Relaxed point defects in NaK6Cu7Te7 (P63/m)

Each is one defect in a periodic cell, named by the atoms that it adds and removes. Nearby atoms may have rearranged, and its site needn't be the most stable one. Unless it was free, the lattice is the bulk crystal's, which may come from another functional.

One Te vacancy (Cu28K24Na4Te27, charge +2), relaxed in r2SCAN+rVV10:
83
Lattice="11.6835 0 0 5.8417 10.1182 0 0 0 19.4532" pbc="T T T"
Te 9.094 0.422 2.433
Cu 6.644 0.914 2.428
Cu 11.1 1.722 2.427
Te 1.795 1.964 2.427
Te 5.886 3.313 2.431
Cu 3.443 3.837 2.429
Cu 6.949 5.481 2.429
Te 14.26 6.187 2.43
Cu 12.066 7.175 2.43
Te 6.607 7.877 2.425
Cu 15.793 8.175 2.43
Te 10.772 9.205 2.428
Cu 8.31 9.672 2.428
K 8.341 2.844 4.923
K 12.55 4.305 4.911
K 9.131 7.282 4.915
K 4.169 1.448 4.995
K 4.965 5.822 5.004
K 13.402 8.699 5.004
Na 5.846 10.072 5.266
Te 6.667 0.964 7.343
Cu 1.662 1.945 7.339
Te 10.858 2.38 7.271
Cu 5.837 3.391 7.326
Te 3.331 3.867 7.344
Cu 10.021 4.814 7.259
Te 7.522 5.295 7.269
Cu 14.185 6.301 7.338
Te 11.671 6.743 7.251
Cu 10.822 9.17 7.319
Cu 9.178 0.501 7.352
Cu 6.675 7.722 7.35
Te 15.879 8.222 7.394
Te 8.305 9.646 7.352
K 4.161 1.445 9.775
K 8.361 2.887 9.758
K 12.493 4.327 9.756
K 5.026 5.774 9.774
K 9.181 7.219 9.755
K 13.343 8.659 9.771
Na 5.842 10.094 9.884
Te 9.22 0.461 12.154
Cu 6.705 0.94 12.157
Te 1.637 1.892 12.156
Cu 10.846 2.385 12.158
Te 5.847 3.364 12.163
Cu 3.33 3.809 12.158
Te 10.006 4.815 12.157
Cu 7.503 5.297 12.158
Te 14.186 6.24 12.158
Cu 11.685 6.723 12.158
Te 6.667 7.738 12.155
Cu 15.857 8.16 12.156
Te 10.854 9.151 12.154
Cu 8.346 9.618 12.156
Na 5.843 10.092 14.427
K 4.161 1.443 14.538
K 5.027 5.777 14.54
K 13.344 8.664 14.54
K 8.364 2.888 14.557
K 12.494 4.327 14.558
K 9.181 7.219 14.558
Te 15.882 8.225 16.914
Cu 9.179 0.502 16.963
Te 6.668 0.963 16.969
Cu 1.663 1.946 16.975
Te 10.859 2.383 17.043
Cu 5.837 3.391 16.986
Te 3.331 3.869 16.969
Te 7.521 5.295 17.044
Cu 14.188 6.303 16.973
Cu 6.677 7.723 16.964
Cu 10.823 9.17 16.991
Te 8.307 9.647 16.96
Cu 10.021 4.817 17.061
Te 11.675 6.744 17.057
Na 5.848 10.07 19.042
K 4.173 1.45 19.315
K 4.967 5.821 19.307
K 13.404 8.699 19.308
K 8.342 2.848 19.393
K 12.551 4.308 19.4
K 9.133 7.281 19.395

One Te vacancy (Cu28K24Na4Te27, charge -2), relaxed in r2SCAN+rVV10:
83
Lattice="11.6835 0 0 5.8417 10.1182 0 0 0 19.4532" pbc="T T T"
K 4.071 1.48 0.072
K 8.377 2.907 0.086
K 4.972 5.813 0.082
K 9.083 7.308 0.062
K 13.355 8.72 0.058
K 12.498 4.089 0.273
Na 0.076 0.109 0.361
Cu 8.179 9.724 2.105
Te 9.277 0.558 2.427
Cu 6.741 0.971 2.417
Cu 1.912 1.873 2.401
Te 5.798 3.377 2.394
Te 9.96 4.867 2.438
Te 14.143 6.304 2.398
Cu 11.625 6.797 2.424
Cu 15.79 8.236 2.42
Te 10.822 9.224 2.393
Cu 7.452 5.312 2.48
Te 6.587 7.71 2.556
Cu 3.185 3.808 2.664
Na 0.131 0.217 4.262
K 4.069 1.45 4.747
K 12.441 4.285 4.736
K 8.358 2.899 4.766
K 4.906 5.756 4.834
K 9.144 7.294 4.785
K 13.361 8.705 4.783
Cu 9.136 0.492 7.28
Te 6.623 0.963 7.26
Cu 1.627 1.948 7.251
Te 10.821 2.372 7.289
Cu 5.797 3.391 7.28
Te 3.294 3.865 7.331
Cu 9.989 4.814 7.276
Te 7.482 5.298 7.278
Cu 14.159 6.299 7.307
Te 11.65 6.746 7.267
Cu 6.635 7.727 7.272
Te 15.841 8.216 7.328
Cu 10.781 9.171 7.278
Te 8.266 9.652 7.288
Na 17.492 10.102 9.587
K 4.123 1.435 9.698
K 8.318 2.866 9.693
K 12.47 4.313 9.697
K 4.989 5.788 9.707
K 9.138 7.233 9.69
K 13.326 8.673 9.698
Te 10.83 9.148 12.149
Te 9.189 0.454 12.162
Cu 6.679 0.937 12.159
Te 1.612 1.887 12.156
Cu 10.819 2.373 12.159
Te 5.816 3.363 12.16
Cu 3.297 3.803 12.157
Te 9.977 4.803 12.15
Cu 7.472 5.297 12.157
Te 14.156 6.238 12.163
Cu 11.654 6.716 12.153
Te 6.636 7.734 12.157
Cu 15.83 8.158 12.16
Cu 8.318 9.613 12.166
K 4.136 1.456 14.61
K 8.323 2.874 14.622
K 12.48 4.318 14.633
K 4.977 5.782 14.625
K 9.163 7.199 14.608
K 13.327 8.66 14.628
Na 17.511 10.098 14.706
Te 8.291 9.634 16.899
Cu 9.145 0.496 17.027
Te 6.633 0.964 17.033
Te 10.83 2.373 17.018
Te 7.483 5.295 17.035
Cu 6.647 7.729 16.997
Te 15.852 8.219 17.016
Cu 10.798 9.159 17
Cu 1.633 1.92 17.064
Cu 5.796 3.391 17.056
Te 3.289 3.865 17.051
Cu 9.996 4.808 17.064
Cu 14.163 6.301 17.063
Te 11.653 6.733 17.081

One Te vacancy (Cu28K24Na4Te27, charge +1, atomic moments summing to 0.3 μB), relaxed in r2SCAN+rVV10:
83
Lattice="11.6835 0 0 5.8417 10.1182 0 0 0 19.4532" pbc="T T T"
K 8.39 2.922 0.02
K 12.466 4.326 0.026
K 9.163 7.22 0.011
Te 9.089 0.441 2.428
Cu 6.628 0.983 2.43
Cu 11.072 1.807 2.429
Te 1.792 1.957 2.427
Te 5.884 3.395 2.434
Cu 3.413 3.884 2.429
Cu 7.29 5.44 2.43
Te 14.19 6.236 2.431
Cu 11.834 6.948 2.43
Te 6.606 7.833 2.428
Cu 15.791 8.194 2.429
Te 10.813 9.191 2.427
Cu 8.325 9.649 2.429
K 8.389 2.92 4.84
K 12.467 4.325 4.831
K 9.162 7.22 4.846
K 4.178 1.452 4.935
K 4.999 5.82 4.917
K 13.363 8.679 4.93
Na 5.853 10.059 5.142
Cu 9.178 0.499 7.306
Te 6.672 0.968 7.301
Cu 1.663 1.943 7.295
Te 10.86 2.375 7.272
Cu 5.833 3.393 7.294
Te 3.324 3.872 7.29
Cu 10.02 4.813 7.267
Te 7.518 5.295 7.285
Cu 14.186 6.303 7.299
Te 11.673 6.743 7.271
Cu 6.676 7.723 7.319
Te 15.879 8.222 7.344
Cu 10.825 9.173 7.295
Te 8.308 9.644 7.312
K 4.16 1.447 9.74
K 8.356 2.879 9.737
K 12.503 4.322 9.733
K 5.015 5.776 9.745
K 9.176 7.226 9.738
K 13.351 8.666 9.743
Na 5.843 10.095 9.824
Te 9.219 0.46 12.155
Cu 6.704 0.94 12.157
Te 1.64 1.889 12.156
Cu 10.848 2.382 12.158
Te 5.845 3.364 12.164
Cu 3.329 3.807 12.158
Te 10.007 4.812 12.156
Cu 7.502 5.295 12.158
Te 14.185 6.24 12.157
Cu 11.684 6.722 12.157
Te 6.663 7.736 12.154
Cu 15.856 8.16 12.156
Te 10.855 9.153 12.154
Cu 8.345 9.615 12.156
Na 5.844 10.093 14.488
K 4.16 1.444 14.573
K 8.358 2.879 14.577
K 12.506 4.321 14.579
K 5.014 5.778 14.569
K 9.177 7.226 14.574
K 13.35 8.669 14.569
Cu 9.179 0.5 17.007
Te 6.673 0.967 17.016
Cu 1.664 1.943 17.017
Te 10.861 2.376 17.039
Cu 5.834 3.393 17.018
Te 3.326 3.871 17.021
Cu 10.02 4.814 17.039
Te 7.517 5.296 17.029
Cu 14.187 6.302 17.012
Te 11.675 6.744 17.042
Cu 6.676 7.724 16.993
Te 15.879 8.222 16.968
Cu 10.826 9.173 17.017
Te 8.308 9.644 17.002
Na 5.856 10.059 19.17
K 4.182 1.453 19.377
K 4.998 5.819 19.394
K 13.363 8.678 19.383

One Te vacancy (Cu28K24Na4Te27, charge -1, atomic moments summing to 0.5 μB), relaxed in r2SCAN+rVV10:
83
Lattice="11.6835 0 0 5.8417 10.1182 0 0 0 19.4532" pbc="T T T"
K 4.962 5.801 0.038
K 9.128 7.262 0.045
K 13.353 8.704 0.043
K 4.092 1.476 0.067
K 8.37 2.898 0.068
K 12.464 4.2 0.164
Na 0.035 0.053 0.302
Cu 8.248 9.704 2.333
Te 9.287 0.548 2.423
Cu 6.751 0.978 2.424
Cu 1.914 1.889 2.416
Te 5.808 3.393 2.424
Te 9.96 4.851 2.438
Cu 7.466 5.351 2.439
Te 14.134 6.286 2.42
Cu 11.611 6.785 2.428
Cu 15.775 8.23 2.421
Te 10.832 9.226 2.415
Cu 3.259 3.846 2.487
Te 6.583 7.757 2.451
Na 11.707 0.092 4.502
K 12.457 4.25 4.728
K 4.084 1.47 4.774
K 8.362 2.894 4.788
K 4.951 5.803 4.834
K 9.132 7.275 4.803
K 13.352 8.707 4.808
Cu 9.135 0.496 7.27
Te 6.622 0.965 7.257
Cu 1.628 1.948 7.255
Te 10.824 2.369 7.262
Cu 5.798 3.393 7.261
Te 3.292 3.869 7.273
Cu 9.991 4.812 7.256
Te 7.482 5.3 7.271
Cu 14.158 6.305 7.28
Te 11.648 6.744 7.252
Cu 6.635 7.731 7.273
Te 15.843 8.223 7.3
Cu 10.78 9.171 7.264
Te 8.266 9.654 7.261
Na 17.486 10.103 9.63
K 4.122 1.442 9.698
K 8.321 2.871 9.697
K 12.47 4.318 9.697
K 4.979 5.783 9.706
K 9.138 7.236 9.696
K 13.322 8.67 9.701
Te 9.188 0.457 12.154
Cu 6.676 0.938 12.158
Te 1.609 1.886 12.157
Cu 10.816 2.379 12.158
Te 5.813 3.362 12.163
Cu 3.295 3.802 12.159
Te 9.972 4.809 12.157
Cu 7.467 5.298 12.159
Te 14.154 6.238 12.16
Cu 11.652 6.719 12.157
Te 6.632 7.736 12.161
Cu 15.826 8.159 12.158
Te 10.825 9.151 12.155
Cu 8.314 9.613 12.16
K 4.128 1.441 14.612
K 8.328 2.869 14.615
K 12.476 4.316 14.619
K 4.979 5.781 14.612
K 9.149 7.225 14.613
K 13.329 8.665 14.614
Na 17.498 10.1 14.671
Cu 9.146 0.492 17.044
Te 6.634 0.96 17.043
Te 10.836 2.364 17.043
Cu 5.801 3.387 17.05
Te 7.487 5.293 17.041
Cu 14.164 6.302 17.048
Cu 6.644 7.724 17.029
Te 15.852 8.219 17.021
Cu 10.793 9.164 17.037
Te 8.279 9.642 17.018
Cu 1.637 1.935 17.057
Te 3.294 3.866 17.053
Cu 9.998 4.803 17.059
Te 11.654 6.733 17.068

One Te vacancy (Cu28K24Na4Te27, charge -3, atomic moments summing to 0.3 μB), relaxed in r2SCAN+rVV10:
83
Lattice="11.6835 0 0 5.8417 10.1182 0 0 0 19.4532" pbc="T T T"
K 4.051 1.479 0.102
K 8.385 2.909 0.093
K 4.955 5.779 0.089
K 9.082 7.323 0.076
K 13.355 8.721 0.067
K 12.492 4.131 0.257
Na 0.129 0.156 0.411
Cu 8.183 9.719 2.214
Te 9.285 0.568 2.417
Cu 6.749 0.958 2.416
Cu 1.903 1.877 2.392
Te 5.818 3.362 2.409
Te 9.966 4.868 2.441
Te 14.148 6.324 2.414
Cu 11.628 6.797 2.43
Cu 15.797 8.248 2.425
Te 10.826 9.218 2.406
Cu 7.457 5.294 2.472
Te 6.583 7.681 2.514
Cu 3.184 3.809 2.553
Na 0.168 0.246 4.267
K 4.035 1.446 4.724
K 12.455 4.233 4.697
K 8.379 2.892 4.77
K 4.906 5.744 4.817
K 9.125 7.314 4.789
K 13.36 8.717 4.788
Cu 1.617 1.914 7.148
Cu 9.134 0.491 7.289
Te 6.619 0.96 7.262
Te 10.815 2.374 7.323
Cu 5.789 3.385 7.265
Te 3.284 3.848 7.327
Cu 9.991 4.808 7.291
Te 7.481 5.288 7.272
Cu 14.163 6.287 7.302
Te 11.653 6.737 7.254
Cu 6.639 7.718 7.293
Te 15.841 8.211 7.318
Cu 10.788 9.156 7.319
Te 8.284 9.629 7.355
Na 17.499 10.108 9.572
K 4.113 1.442 9.694
K 8.303 2.878 9.691
K 12.474 4.308 9.686
K 4.982 5.787 9.698
K 9.144 7.212 9.697
K 13.319 8.67 9.688
Te 9.18 0.467 12.146
Cu 6.67 0.946 12.144
Cu 3.293 3.814 12.126
Cu 7.467 5.306 12.148
Te 6.63 7.74 12.145
Te 1.61 1.895 12.164
Cu 10.816 2.382 12.158
Te 5.813 3.37 12.169
Te 9.975 4.812 12.16
Te 14.154 6.248 12.17
Cu 11.652 6.729 12.165
Cu 15.825 8.174 12.178
Te 10.823 9.158 12.153
Cu 8.31 9.62 12.193
K 4.131 1.458 14.61
K 8.318 2.874 14.62
K 12.482 4.317 14.634
K 4.979 5.794 14.62
K 9.157 7.2 14.607
K 13.328 8.676 14.628
Na 5.83 10.095 14.701
Te 8.292 9.634 16.892
Cu 9.146 0.492 17.024
Te 6.631 0.963 17.038
Te 10.828 2.371 16.998
Cu 5.798 3.389 17.044
Te 3.293 3.861 17.028
Te 7.485 5.294 17.035
Cu 6.648 7.727 17.007
Te 15.852 8.213 17.025
Cu 10.796 9.159 16.992
Cu 1.633 1.918 17.115
Cu 9.998 4.806 17.061
Cu 14.165 6.296 17.056
Te 11.654 6.735 17.076

One interstitial Te atom (Cu28K24Na4Te29, charge -2), loosely relaxed in r2SCAN+rVV10:
85
Lattice="11.6835 0 0 5.8417 10.1182 0 0 0 19.4532" pbc="T T T"
K 4.959 5.672 0.01
Te 1.518 1.76 0.696
Te 9.286 0.417 2.414
Cu 6.774 0.916 2.404
Cu 11.218 2.311 2.412
Te 5.762 3.298 2.406
Cu 2.924 3.36 2.405
Te 10.008 4.768 2.408
Cu 7.464 5.245 2.402
Te 14.129 6.107 2.404
Cu 11.632 6.762 2.406
Te 6.646 7.72 2.404
Cu 15.8 8.054 2.406
Te 10.802 9.197 2.402
Cu 8.167 9.957 2.39
Te 1.533 1.756 4.107
K 8.483 2.833 4.83
K 4.962 5.674 4.799
K 9.12 7.349 4.828
K 13.344 8.65 4.831
Na 17.252 9.716 4.863
K 4.524 1.37 4.96
K 12.359 4.653 4.967
Cu 1.654 1.906 6.712
Te 7.537 5.298 7.245
Cu 9.244 0.508 7.347
Cu 5.861 3.391 7.318
Te 3.354 3.855 7.339
Cu 14.212 6.279 7.322
Cu 6.706 7.724 7.308
Te 15.894 8.205 7.279
Te 6.735 0.953 7.392
Cu 10.034 4.824 7.376
Te 11.69 6.785 7.412
Cu 10.83 9.193 7.408
Te 10.885 2.403 7.471
Te 8.326 9.645 7.464
Na 0.07 0.077 9.619
K 4.147 1.476 9.699
K 8.364 2.909 9.732
K 12.578 4.291 9.703
K 5.049 5.799 9.689
K 9.172 7.217 9.736
K 13.419 8.674 9.733
Te 9.25 0.473 12.132
Cu 6.733 0.952 12.13
Te 1.667 1.892 12.132
Cu 10.877 2.395 12.133
Te 5.864 3.377 12.131
Cu 3.353 3.813 12.129
Te 10.04 4.824 12.133
Cu 7.526 5.312 12.13
Te 14.22 6.249 12.129
Cu 11.716 6.736 12.13
Te 6.679 7.749 12.133
Cu 15.883 8.177 12.128
Te 10.886 9.167 12.134
Cu 8.373 9.619 12.128
K 8.357 2.908 14.53
K 9.17 7.216 14.528
K 13.42 8.677 14.53
Na 0.074 0.074 14.645
K 4.148 1.475 14.565
K 12.58 4.295 14.558
K 5.045 5.799 14.574
Te 10.882 2.403 16.777
Te 8.325 9.642 16.8
Cu 9.242 0.511 16.915
Te 6.734 0.953 16.877
Te 3.353 3.856 16.928
Cu 10.032 4.823 16.882
Cu 14.213 6.281 16.945
Te 11.689 6.786 16.853
Cu 10.831 9.193 16.858
Cu 5.859 3.39 16.953
Te 7.535 5.296 17.021
Cu 6.705 7.722 16.963
Te 15.894 8.208 16.988
Cu 1.649 1.905 17.544
K 4.52 1.372 19.303
K 12.353 4.66 19.293
K 8.495 2.828 19.433
K 9.127 7.336 19.435
K 13.351 8.652 19.435
Na 5.594 9.681 19.416

One interstitial Te atom (Cu28K24Na4Te29, charge -1, atomic moments summing to 0.7 μB), relaxed in r2SCAN+rVV10:
85
Lattice="11.6835 0 0 5.8417 10.1182 0 0 0 19.4532" pbc="T T T"
K 4.974 5.691 0.001
Te 1.526 1.759 0.779
Te 9.277 0.414 2.409
Cu 6.766 0.914 2.404
Cu 11.176 2.317 2.409
Te 5.759 3.303 2.409
Cu 2.961 3.405 2.404
Te 10.004 4.76 2.405
Cu 7.464 5.246 2.404
Te 14.132 6.114 2.403
Cu 11.631 6.753 2.405
Te 6.65 7.72 2.405
Cu 15.806 8.056 2.405
Te 10.803 9.184 2.404
Cu 8.189 9.913 2.401
Te 1.534 1.759 4.031
K 8.448 2.836 4.832
K 4.975 5.693 4.808
K 9.131 7.314 4.835
K 13.345 8.652 4.843
Na 17.24 9.72 4.87
K 4.538 1.367 4.96
K 12.36 4.669 4.963
Cu 1.665 1.921 6.753
Cu 9.245 0.5 7.325
Cu 5.864 3.388 7.303
Te 3.354 3.858 7.29
Cu 10.033 4.829 7.35
Te 7.535 5.297 7.251
Cu 14.204 6.283 7.31
Cu 6.704 7.724 7.286
Te 15.895 8.199 7.282
Te 6.741 0.956 7.387
Te 10.884 2.399 7.388
Te 11.686 6.788 7.408
Cu 10.838 9.2 7.384
Te 8.328 9.648 7.386
Na 0.059 0.05 9.636
K 4.148 1.472 9.699
K 8.382 2.908 9.731
K 12.568 4.289 9.701
K 5.042 5.787 9.696
K 9.169 7.234 9.734
K 13.415 8.674 9.742
Te 9.253 0.473 12.13
Cu 6.735 0.952 12.13
Te 1.666 1.891 12.132
Cu 10.877 2.397 12.131
Te 5.867 3.375 12.132
Cu 3.354 3.81 12.13
Te 10.04 4.827 12.135
Cu 7.526 5.311 12.13
Te 14.218 6.245 12.131
Cu 11.715 6.737 12.132
Te 6.678 7.749 12.132
Cu 15.881 8.173 12.128
Te 10.884 9.168 12.133
Cu 8.372 9.619 12.127
K 8.381 2.905 14.534
K 9.166 7.235 14.529
K 13.417 8.677 14.519
Na 0.058 0.056 14.625
K 4.149 1.47 14.564
K 12.571 4.289 14.561
K 5.039 5.788 14.566
Cu 9.245 0.502 16.942
Te 6.742 0.956 16.875
Te 10.887 2.4 16.872
Cu 10.032 4.829 16.914
Te 11.685 6.789 16.853
Cu 10.838 9.2 16.883
Te 8.326 9.648 16.878
Cu 5.863 3.388 16.961
Te 3.354 3.857 16.976
Te 7.535 5.297 17.011
Cu 14.204 6.284 16.954
Cu 6.703 7.724 16.979
Te 15.894 8.2 16.981
Cu 1.665 1.922 17.512
K 4.541 1.368 19.304
K 12.356 4.67 19.299
K 8.454 2.833 19.433
K 9.135 7.309 19.428
K 13.348 8.652 19.422
Na 17.251 9.695 19.4

Te in place of one K atom (Cu28K23Na4Te29, charge -1), loosely relaxed in r2SCAN+rVV10:
84
Lattice="11.6835 0 0 5.8417 10.1182 0 0 0 19.4532" pbc="T T T"
K 12.592 4.195 0.002
K 13.259 8.708 0.005
Na 17.121 9.965 0.008
Cu 8.359 9.639 2.287
Te 9.23 0.469 2.415
Cu 6.696 0.931 2.434
Te 10.011 4.819 2.393
Te 14.194 6.242 2.419
Cu 15.862 8.159 2.436
Cu 10.87 2.398 2.493
Te 5.852 3.346 2.459
Cu 3.362 3.819 2.524
Cu 7.495 5.285 2.462
Cu 11.691 6.725 2.455
Te 6.66 7.723 2.516
Te 10.887 9.134 2.572
Te 1.661 1.943 2.815
K 8.37 2.88 4.844
Na 5.883 10.046 4.816
K 4.249 1.42 4.9
K 12.495 4.432 4.898
K 5.021 5.77 4.859
K 9.175 7.246 4.854
K 13.407 8.675 4.862
Cu 9.213 0.503 7.298
Te 6.705 0.964 7.322
Cu 1.692 1.955 7.278
Te 10.888 2.382 7.287
Cu 5.868 3.395 7.308
Te 3.362 3.876 7.303
Cu 10.049 4.822 7.31
Te 7.546 5.304 7.305
Cu 14.222 6.314 7.312
Te 11.705 6.762 7.33
Cu 6.703 7.732 7.3
Te 15.912 8.23 7.3
Cu 10.845 9.182 7.311
Te 8.328 9.656 7.32
Na 0.033 0.019 9.724
K 4.185 1.446 9.721
K 8.394 2.882 9.717
K 12.545 4.324 9.717
K 5.043 5.811 9.719
K 9.195 7.254 9.73
K 13.401 8.683 9.73
Te 9.251 0.472 12.146
Cu 6.739 0.955 12.139
Te 1.673 1.903 12.121
Cu 10.882 2.391 12.144
Te 5.877 3.385 12.108
Cu 3.358 3.826 12.129
Te 10.04 4.817 12.122
Cu 7.533 5.316 12.124
Te 14.218 6.259 12.137
Cu 11.717 6.732 12.138
Te 6.695 7.756 12.146
Cu 15.89 8.177 12.148
Te 10.892 9.164 12.151
Cu 8.382 9.63 12.171
K 4.224 1.521 14.543
K 9.237 7.146 14.545
Na 11.653 0.078 14.629
K 8.338 2.896 14.586
K 12.532 4.31 14.59
K 5.043 5.824 14.58
K 13.387 8.676 14.606
Te 8.349 9.627 16.618
Te 10.843 2.382 16.926
Te 3.354 3.902 16.878
Cu 6.691 7.745 16.94
Cu 10.844 9.168 16.915
Cu 9.147 0.512 16.981
Te 6.646 0.974 17.001
Cu 5.832 3.398 16.999
Cu 10.03 4.817 17.008
Te 7.525 5.316 17.02
Cu 14.211 6.303 17
Te 11.695 6.74 17.027
Te 15.888 8.237 17.046
Cu 1.687 1.942 17.15
Te 2.438 0.835 19.443
K 8.298 2.876 19.437
K 9.16 7.39 19.437
K 5.004 5.697 19.451

Te in place of one K atom (Cu28K23Na4Te29, charge -3), relaxed in r2SCAN+rVV10:
84
Lattice="11.6835 0 0 5.8417 10.1182 0 0 0 19.4532" pbc="T T T"
Na 0.112 0.063 0.03
K 8.318 2.852 0.012
K 13.297 8.698 0.003
Te 2.837 1.574 0.344
Cu 3.18 3.382 2.215
Cu 8.26 9.945 2.241
Te 9.304 0.448 2.354
Cu 6.768 0.935 2.423
Te 10.024 4.816 2.391
Cu 7.495 5.308 2.432
Te 14.213 6.126 2.37
Cu 11.719 6.756 2.43
Te 6.693 7.777 2.394
Cu 15.857 8.091 2.365
Te 5.873 3.344 2.523
Te 10.899 9.158 2.532
Cu 10.946 2.395 2.749
Te 1.529 1.846 3.793
K 4.988 5.73 4.781
K 9.144 7.33 4.809
K 13.42 8.664 4.808
Na 5.679 9.772 4.809
K 4.465 1.387 4.908
K 8.435 2.868 4.852
K 12.424 4.699 4.911
Cu 1.591 1.911 6.438
Cu 9.234 0.524 7.327
Cu 5.843 3.407 7.288
Te 3.329 3.848 7.267
Te 7.534 5.316 7.275
Cu 14.226 6.291 7.302
Cu 6.716 7.746 7.287
Te 15.904 8.226 7.278
Te 6.719 0.962 7.372
Te 10.892 2.407 7.419
Cu 10.04 4.832 7.351
Te 11.696 6.796 7.402
Cu 10.815 9.202 7.355
Te 8.307 9.696 7.369
Na 0.072 0.07 9.619
K 4.138 1.478 9.682
K 8.373 2.898 9.716
K 12.583 4.288 9.684
K 5.022 5.782 9.674
K 9.175 7.259 9.71
K 13.417 8.685 9.726
Te 9.248 0.467 12.15
Cu 6.735 0.947 12.136
Te 1.669 1.893 12.115
Cu 10.88 2.382 12.121
Te 5.873 3.373 12.12
Cu 3.355 3.815 12.146
Te 10.037 4.809 12.108
Cu 7.528 5.306 12.104
Te 14.215 6.248 12.129
Cu 11.714 6.726 12.115
Te 6.684 7.741 12.077
Cu 15.884 8.17 12.121
Te 10.89 9.158 12.123
Cu 8.375 9.615 12.156
K 9.215 7.129 14.541
K 4.189 1.472 14.562
K 8.369 2.878 14.62
K 12.507 4.274 14.599
K 5.078 5.857 14.585
K 13.397 8.662 14.62
Na 11.685 0.031 14.719
Te 8.282 9.59 16.561
Te 3.352 3.912 16.738
Cu 6.683 7.702 16.934
Cu 10.784 9.175 16.883
Cu 9.172 0.512 17.002
Te 6.65 0.95 16.975
Te 10.913 2.35 16.972
Cu 5.826 3.38 16.965
Cu 10.047 4.783 17.02
Te 7.541 5.281 17.041
Cu 14.211 6.299 16.962
Te 11.684 6.747 16.997
Te 15.89 8.225 17.087
Cu 1.806 1.859 17.439
K 12.505 4.299 19.427
K 4.963 5.567 19.445
K 9.163 7.554 19.414

Te in place of one K atom (Cu28K23Na4Te29, charge -2, atomic moments summing to 0.7 μB), relaxed in r2SCAN+rVV10:
84
Lattice="11.6835 0 0 5.8417 10.1182 0 0 0 19.4532" pbc="T T T"
K 8.328 2.854 0.004
Te 2.76 1.614 0.423
Cu 3.194 3.464 2.261
Cu 8.3 9.904 2.271
Te 9.296 0.449 2.359
Cu 6.762 0.941 2.401
Te 10.019 4.814 2.399
Cu 7.495 5.314 2.426
Te 14.214 6.138 2.363
Cu 11.716 6.75 2.427
Te 6.697 7.785 2.385
Cu 15.862 8.102 2.367
Te 5.871 3.354 2.493
Te 10.903 9.156 2.507
Cu 10.93 2.395 2.715
Te 1.553 1.854 3.675
K 8.404 2.87 4.844
K 5.005 5.745 4.786
K 9.16 7.309 4.816
K 13.412 8.665 4.817
Na 5.677 9.806 4.836
K 4.487 1.385 4.899
K 12.425 4.694 4.909
Cu 1.637 1.921 6.464
Te 3.338 3.847 7.231
Cu 9.238 0.516 7.29
Te 10.904 2.398 7.311
Cu 5.851 3.401 7.276
Cu 10.044 4.83 7.313
Te 7.539 5.31 7.275
Cu 14.223 6.289 7.289
Cu 6.717 7.742 7.263
Te 15.906 8.218 7.273
Cu 10.826 9.201 7.334
Te 8.315 9.69 7.317
Te 6.727 0.961 7.368
Te 11.697 6.793 7.393
Na 0.052 0.046 9.622
K 4.137 1.473 9.674
K 8.4 2.893 9.707
K 12.572 4.275 9.672
K 5.023 5.777 9.679
K 9.173 7.261 9.71
K 13.416 8.68 9.729
Te 9.251 0.465 12.145
Cu 6.737 0.946 12.13
Te 1.668 1.889 12.119
Cu 10.878 2.385 12.13
Te 5.872 3.369 12.118
Cu 3.356 3.809 12.137
Te 10.038 4.814 12.12
Cu 7.528 5.303 12.114
Te 14.213 6.242 12.133
Cu 11.712 6.728 12.121
Te 6.681 7.739 12.105
Cu 15.88 8.165 12.13
Te 10.885 9.162 12.127
Cu 8.372 9.614 12.142
K 4.182 1.467 14.578
K 8.367 2.872 14.607
K 12.526 4.281 14.6
K 5.055 5.821 14.589
K 9.204 7.172 14.552
K 13.39 8.669 14.607
Na 0.023 0.009 14.697
Te 8.292 9.607 16.699
Te 3.349 3.891 16.847
Cu 10.799 9.181 16.936
Cu 9.173 0.502 17.003
Te 6.657 0.953 16.992
Te 10.902 2.353 16.971
Cu 5.832 3.377 16.997
Cu 10.042 4.788 17.013
Te 7.537 5.283 17.028
Cu 14.201 6.292 16.994
Te 11.681 6.749 16.993
Cu 6.683 7.706 16.971
Te 15.887 8.216 17.067
Cu 1.773 1.884 17.467
Na 0.053 0.02 19.446
K 12.46 4.348 19.434
K 4.991 5.622 19.448
K 9.18 7.455 19.426
K 13.307 8.696 19.449
